Relaxed crystal structures

Pb2SnGeS4 (R3m), relaxed in r2SCAN:
{"group": "R3m", "cell": {"a": 4.073, "c": 41.391}, "sites": [["Ge", "3a", 0, 0, 0], ["Pb", "3a", 0, 0, 0.7476], ["Sn", "3a", 0, 0, 0.4999], ["Pb", "3a", 0, 0, 0.2532], ["S", "3a", 0, 0, 0.3635], ["S", "3a", 0, 0, 0.1192], ["S", "3a", 0, 0, 0.8689], ["S", "3a", 0, 0, 0.6246]]}

Ag2CdGeS4 (Pmn21), relaxed in HSEsol:
{"group": "Pmn2_1", "cell": {"a": 7.739, "b": 7.013, "c": 6.579}, "sites": [["Ag", "4b", 0.2564, 0.3282, 0], ["Cd", "2a", 0, 0.8569, 0.9838], ["Ge", "2a", 0, 0.1725, 0.4863], ["S", "4b", 0.2318, 0.3298, 0.3788], ["S", "2a", 0, 0.1792, 0.8222], ["S", "2a", 0, 0.8782, 0.3682]]}

Ag2CdGeS4 (P-42m), relaxed in r2SCAN:
{"group": "P-42m", "cell": {"a": 5.576, "c": 5.93}, "sites": [["Ag", "2f", 0.5, 0, 0.5], ["Cd", "1a", 0, 0, 0], ["Ge", "1d", 0.5, 0.5, 0], ["S", "4n", 0.2735, 0.2735, 0.2283]]}

Ag2ZnGeS4 (P-42m), relaxed in r2SCAN:
{"group": "P-42m", "cell": {"a": 5.313, "c": 6.073}, "sites": [["Ag", "2f", 0.5, 0, 0.5], ["Zn", "1a", 0, 0, 0], ["Ge", "1d", 0.5, 0.5, 0], ["S", "4n", 0.2586, 0.2586, 0.2173]]}
